Relaxed crystal structures

LiMnAs (P-62m), relaxed in r2SCAN:
{"group": "P-62m", "cell": {"a": 6.611, "c": 4.019}, "sites": [["Li", "3f", 0.4167, 0, 0], ["Mn", "3g", 0.7434, 0, 0.5], ["As", "1a", 0, 0, 0], ["As", "2d", "1/3", "2/3", 0.5]]}

Li3Mn3GeAs2 (P-62m), relaxed in r2SCAN:
{"group": "P-62m", "cell": {"a": 6.532, "c": 4.035}, "sites": [["Li", "3f", 0.4227, 0, 0], ["Mn", "3g", 0.7497, 0, 0.5], ["Ge", "1a", 0, 0, 0], ["As", "2d", "1/3", "2/3", 0.5]]}

MgMnAs (P-62m), relaxed in r2SCAN:
{"group": "P-62m", "cell": {"a": 6.676, "c": 3.952}, "sites": [["Mg", "3f", 0.416, 0, 0], ["Mn", "3g", 0.7533, 0, 0.5], ["As", "1a", 0, 0, 0], ["As", "2d", "1/3", "2/3", 0.5]]}

MnAgAs (P-62m), relaxed in r2SCAN:
{"group": "P-62m", "cell": {"a": 6.785, "c": 3.993}, "sites": [["Ag", "3f", 0.407, 0, 0], ["Mn", "3g", 0.7389, 0, 0.5], ["As", "1a", 0, 0, 0], ["As", "2d", "1/3", "2/3", 0.5]]}

MnCuAs (Amm2), relaxed in r2SCAN:
{"group": "Amm2", "cell": {"a": 3.929, "b": 12.083, "c": 6.305}, "sites": [["Mn", "2a", 0, 0, 0], ["Mn", "4d", 0, 0.1404, 0.3596], ["Cu", "2b", 0.5, 0, 0.6649], ["Cu", "4e", 0.5, 0.1429, 0.9754], ["As", "2b", 0.5, 0, 0.2721], ["As", "4d", 0, 0.1598, 0.7549]]}

Mn3Ag3SbAs2 (P-62m), relaxed in r2SCAN:
{"group": "P-62m", "cell": {"a": 6.871, "c": 4.158}, "sites": [["Ag", "3f", 0.4164, 0, 0], ["Mn", "3g", 0.7258, 0, 0.5], ["Sb", "1a", 0, 0, 0], ["As", "2d", "1/3", "2/3", 0.5]]}

LiFeAs (P-62m), relaxed in r2SCAN:
{"group": "P-62m", "cell": {"a": 6.257, "c": 4.038}, "sites": [["Li", "3f", 0.4286, 0, 0], ["Fe", "3g", 0.7671, 0, 0.5], ["As", "1a", 0, 0, 0], ["As", "2d", "1/3", "2/3", 0.5]]}

LiFeAs (P-62m), relaxed in PBE:
{"group": "P-62m", "cell": {"a": 6.153, "c": 4.009}, "sites": [["Li", "3f", 0.4306, 0, 0], ["Fe", "3g", 0.7707, 0, 0.5], ["As", "1a", 0, 0, 0], ["As", "2d", "1/3", "2/3", 0.5]]}

Li3Fe3GeAs2 (P-62m), relaxed in r2SCAN:
{"group": "P-62m", "cell": {"a": 6.165, "c": 4.109}, "sites": [["Li", "3f", 0.4365, 0, 0], ["Fe", "3g", 0.7713, 0, 0.5], ["Ge", "1a", 0, 0, 0], ["As", "2d", "1/3", "2/3", 0.5]]}

NaFeAs (P-62m), relaxed in r2SCAN:
{"group": "P-62m", "cell": {"a": 6.471, "c": 4.385}, "sites": [["Na", "3f", 0.4452, 0, 0], ["Fe", "3g", 0.7724, 0, 0.5], ["As", "1a", 0, 0, 0], ["As", "2d", "1/3", "2/3", 0.5]]}

Li3Mn3BiAs2 (P-62m), relaxed in r2SCAN:
{"group": "P-62m", "cell": {"a": 6.791, "c": 4.329}, "sites": [["Li", "3f", 0.4334, 0, 0], ["Mn", "3g", 0.7268, 0, 0.5], ["Bi", "1a", 0, 0, 0], ["As", "2d", "1/3", "2/3", 0.5]]}
